Relaxed structures: Fm-3m Ag(111) on Pna21 CdP2(110)

8 cells of Ag(111) on 1 of CdP2(110), with [1-21] along [001]; the film is strained by +3.4% and −2.2% in the plane and −0.3% along its normal. The learned potential PET-MAD placed the film on the substrate, for up to three pairs of terminations. DFT then relaxed up to 6 Å on each side of the interface, with the rest of the substrate held and the rest of the film rigid, and the same atoms of each slab alone.

The interface (40 Ag, 16 Cd and 32 P atoms), relaxed in r2SCAN+rVV10:
88
Lattice="5.1701 0 0 0 11.2949 0 0 0 43.2" pbc="T T F"
Cd 5.105 5.993 7.428
P 3.221 9.581 7.388
P 0.976 3.794 7.453
P 4.309 2.544 7.662
Cd 4.967 0.154 7.912
P 4.224 8.005 8.463
P 1.794 10.247 8.962
P 1.817 4.218 9.448
P 3.459 2.763 9.643
P 0.753 8.547 9.786
Cd 2.494 6.636 9.886
Cd 2.604 0.572 10.762
Cd 0.042 3.711 11.267
Cd 0.003 8.829 12.228
P 3.357 6.992 12.291
P 0.772 1.453 12.35
P 4.375 11.218 12.551
P 4.375 5.267 13.109
P 1.79 7.653 13.686
P 1.79 1.702 14.243
P 3.357 0.171 14.444
P 0.772 5.928 14.504
Cd 2.588 4.091 14.567
Cd 2.588 9.221 15.517
Cd 0.003 1.115 16.022
P 3.357 4.408 17.035
Cd 0.003 6.245 16.972
P 0.772 10.164 17.095
P 4.375 8.634 17.296
P 4.375 2.683 17.853
P 1.79 5.069 18.43
P 1.79 10.413 18.988
P 0.772 3.344 19.248
P 3.357 8.882 19.189
Cd 2.588 1.507 19.311
Cd 2.622 6.63 20.284
Cd 0.021 9.793 20.773
Cd 5.052 3.666 21.66
P 3.313 1.743 21.752
P 0.85 7.601 21.882
P 4.435 6.096 22.058
P 4.344 0.041 22.614
P 1.649 2.386 23.021
P 1.79 7.821 23.829
P 3.496 6.455 23.995
P 0.633 0.799 24.106
Cd 2.597 10.234 24.095
Cd 2.566 4.172 24.436
Ag 4.285 1.493 26.26
Ag 4.289 7.124 26.362
Ag 1.645 8.528 26.425
Ag 1.702 0.064 26.535
Ag 4.242 9.958 26.498
Ag 1.709 2.866 26.645
Ag 4.371 4.273 26.59
Ag 1.658 5.713 26.598
Ag 3.354 0.08 28.807
Ag 0.732 1.449 28.836
Ag 3.391 2.857 28.843
Ag 3.368 5.73 28.841
Ag 0.723 7.144 28.8
Ag 3.325 8.516 28.785
Ag 0.752 9.931 28.817
Ag 0.784 4.306 28.901
Ag 5.007 0.061 31.161
Ag 2.422 1.473 31.161
Ag 5.007 2.885 31.161
Ag 2.422 4.297 31.161
Ag 5.007 5.709 31.161
Ag 2.422 7.12 31.161
Ag 5.007 8.532 31.161
Ag 2.422 9.944 31.161
Ag 1.499 0.061 33.49
Ag 4.084 1.472 33.49
Ag 1.499 2.884 33.49
Ag 4.084 4.296 33.49
Ag 1.499 5.708 33.49
Ag 4.084 7.12 33.49
Ag 1.499 8.532 33.49
Ag 4.084 9.944 33.49
Ag 3.159 0.061 35.836
Ag 0.574 1.473 35.836
Ag 3.159 2.885 35.836
Ag 0.574 4.297 35.836
Ag 3.159 5.708 35.836
Ag 0.574 7.12 35.836
Ag 3.159 8.532 35.836
Ag 0.574 9.944 35.836

The slab of Pna21 CdP2(110) alone (16 Cd and 32 P atoms), relaxed in r2SCAN+rVV10:
48
Lattice="5.1701 0 0 0 11.2949 0 0 0 30.24" pbc="T T F"
P 3.221 9.581 6.742
P 0.976 3.794 6.807
Cd 5.105 5.993 6.783
P 4.309 2.544 7.016
Cd 4.967 0.154 7.266
P 4.224 8.005 7.817
P 1.794 10.247 8.317
P 1.817 4.218 8.802
P 3.459 2.763 8.998
P 0.753 8.547 9.14
Cd 2.494 6.636 9.24
Cd 2.604 0.572 10.116
Cd 0.042 3.711 10.622
P 3.357 6.992 11.645
Cd 0.003 8.829 11.582
P 0.772 1.453 11.705
P 4.375 11.218 11.906
P 4.375 5.267 12.463
P 1.79 7.653 13.04
P 1.79 1.702 13.598
P 3.357 0.171 13.799
Cd 2.588 4.091 13.921
P 0.772 5.928 13.858
Cd 2.588 9.221 14.872
Cd 0.003 1.115 15.376
Cd 0.003 6.245 16.326
P 3.357 4.408 16.39
P 0.772 10.164 16.449
P 4.375 8.634 16.65
P 4.375 2.683 17.208
P 1.79 5.069 17.784
P 1.79 10.413 18.342
P 3.357 8.882 18.543
P 0.772 3.344 18.602
Cd 2.588 1.507 18.666
Cd 2.618 6.628 19.643
Cd 0.016 9.775 20.125
Cd 5.086 3.689 21.02
P 3.325 1.79 21.118
P 0.864 7.587 21.259
P 4.4 6.11 21.457
P 4.376 0.086 21.948
P 1.639 2.341 22.448
Cd 2.363 10.19 22.989
P 1.73 7.788 23.25
P 0.627 0.766 23.527
Cd 2.531 4.349 23.468
P 3.557 6.551 23.453

The strained slab of Fm-3m Ag(111) alone (40 Ag atoms), relaxed in r2SCAN+rVV10:
40
Lattice="5.1701 0 0 0 11.2949 0 0 0 22.4" pbc="T T F"
Ag 1.678 0.067 6.523
Ag 4.263 1.48 6.522
Ag 1.683 2.891 6.526
Ag 4.269 4.304 6.526
Ag 1.68 5.714 6.525
Ag 4.262 7.128 6.524
Ag 1.676 8.538 6.523
Ag 4.261 9.951 6.525
Ag 3.346 0.066 8.871
Ag 0.759 1.476 8.871
Ag 3.349 2.89 8.871
Ag 0.766 4.3 8.873
Ag 3.348 5.714 8.871
Ag 0.76 7.124 8.871
Ag 3.344 8.537 8.871
Ag 0.762 9.947 8.871
Ag 5.004 0.067 11.203
Ag 2.419 1.479 11.203
Ag 5.004 2.89 11.203
Ag 2.419 4.302 11.203
Ag 5.004 5.714 11.203
Ag 2.419 7.126 11.203
Ag 5.004 8.538 11.203
Ag 2.419 9.95 11.203
Ag 1.496 0.066 13.532
Ag 4.081 1.478 13.532
Ag 1.496 2.89 13.532
Ag 4.081 4.302 13.532
Ag 1.496 5.714 13.532
Ag 4.081 7.126 13.532
Ag 1.496 8.537 13.532
Ag 4.081 9.949 13.532
Ag 3.156 0.067 15.878
Ag 0.571 1.478 15.878
Ag 3.156 2.89 15.878
Ag 0.571 4.302 15.878
Ag 3.156 5.714 15.878
Ag 0.571 7.126 15.878
Ag 3.156 8.538 15.878
Ag 0.571 9.95 15.878
